Relaxed structures from a DFT study of the gas-phase reaction MoO2Br2 + Si(NH2)4 → MoO(NHSi(NH2)3)(OH)Br2; second reactant: a molecular model of an amino group, surface modeled: silicon nitride

They can include metastable forms and fragments. Learned potentials proposed many of the starting structures.

A free molecule (2 Br, 8 H, 1 Mo, 4 N, 2 O and 1 Si atoms, singlet), relaxed in ωB97X-D3(BJ):
18
pbc="F F F"
Mo 0.467 -1.07 -1.475
Br 2.753 -0.094 -0.973
Br 0.744 0.292 -3.609
N 0.123 -1.25 0.386
H 0.353 -2.085 0.908
Si -0.156 0.34 1.054
N -1.603 0.291 1.933
H -2.339 -0.356 1.699
H -1.925 1.065 2.492
N 1.06 1.035 2.005
H 1.975 1.18 1.601
H 1.109 0.832 2.991
N -0.181 1.099 -0.523
H -1.079 1.371 -0.902
H 0.518 1.795 -0.746
O -1.324 -1.109 -2.07
H -1.516 -0.756 -2.949
O 1.022 -2.581 -1.825

A free molecule (2 Br, 8 H, 1 Mo, 4 N, 2 O and 1 Si atoms, singlet), relaxed in ωB97X-V:
18
pbc="F F F"
Mo 0.469 -1.08 -1.488
Br 2.797 -0.122 -1.021
Br 0.723 0.272 -3.661
N 0.137 -1.24 0.38
H 0.357 -2.08 0.903
Si -0.158 0.349 1.064
N -1.611 0.285 1.93
H -2.343 -0.366 1.69
H -1.937 1.047 2.504
N 1.047 1.044 2.029
H 1.961 1.219 1.634
H 1.096 0.834 3.015
N -0.165 1.11 -0.516
H -1.061 1.4 -0.893
H 0.537 1.81 -0.728
O -1.325 -1.109 -2.064
H -1.527 -0.773 -2.949
O 1.003 -2.6 -1.829
